Relaxed structures from a DFT study of the reaction HCOOH* + F* → HCOO* + HF* on Mo(110) precovered with 7.1 F per nm²

They can include metastable forms and reference structures, such as a clean host or a free molecule. Learned potentials proposed many of the starting structures, and made any amorphous part.

A slab (F8Mo64), relaxed in rev-vdW-DF2 with the first 32 atoms held:
72
Lattice="10.9074 0 0 -3.6358 10.2836 0 0 0 22.5" pbc="T T F"
Mo 0 0 6
Mo 2.727 0 6
Mo 5.454 0 6
Mo 8.181 0 6
Mo -0.909 2.571 6
Mo 1.818 2.571 6
Mo 4.545 2.571 6
Mo 7.272 2.571 6
Mo -1.818 5.142 6
Mo 0.909 5.142 6
Mo 3.636 5.142 6
Mo 6.363 5.142 6
Mo -2.727 7.713 6
Mo 0 7.713 6
Mo 2.727 7.713 6
Mo 5.454 7.713 6
Mo 0.909 1.285 8.226
Mo 3.636 1.285 8.226
Mo 6.363 1.285 8.226
Mo 9.089 1.285 8.226
Mo 0 3.856 8.226
Mo 2.727 3.856 8.226
Mo 5.454 3.856 8.226
Mo 8.181 3.856 8.226
Mo -0.909 6.427 8.226
Mo 1.818 6.427 8.226
Mo 4.545 6.427 8.226
Mo 7.272 6.427 8.226
Mo -1.818 8.998 8.226
Mo 0.909 8.998 8.226
Mo 3.636 8.998 8.226
Mo 6.363 8.998 8.226
Mo 2.751 0.003 10.432
Mo 4.551 2.573 10.442
Mo -1.809 5.141 10.432
Mo 3.64 5.13 10.423
Mo -3.609 10.276 10.444
Mo 1.817 10.277 10.439
Mo -0.897 2.56 10.503
Mo 1.823 2.569 10.467
Mo 7.284 2.565 10.509
Mo 0.928 5.133 10.471
Mo 6.374 5.131 10.501
Mo 0.008 7.711 10.461
Mo 2.721 7.701 10.467
Mo 5.461 7.701 10.501
Mo 8.179 7.712 10.472
Mo 4.552 10.271 10.49
Mo 1.026 1.229 12.619
Mo 3.741 1.177 12.572
Mo 6.319 1.285 12.643
Mo 2.787 3.812 12.629
Mo -0.037 3.902 12.626
Mo -0.898 6.372 12.553
Mo 1.945 6.399 12.644
Mo 0.843 8.95 12.646
Mo -1.794 9.004 12.629
Mo 3.641 9.064 12.592
Mo 9.289 1.153 12.685
Mo 5.316 3.875 12.651
Mo 8.244 3.86 12.662
Mo 7.461 6.287 12.662
Mo 4.471 6.447 12.659
Mo 6.405 9.051 12.67
F 7.564 0.424 14.117
F 1.232 2.976 14.082
F 6.653 3.021 14.063
F 5.842 5.631 14.085
F 4.884 8.129 14.068
F 7.663 8.172 14.131
F 9.355 2.81 14.155
F 1.329 7.616 14.269
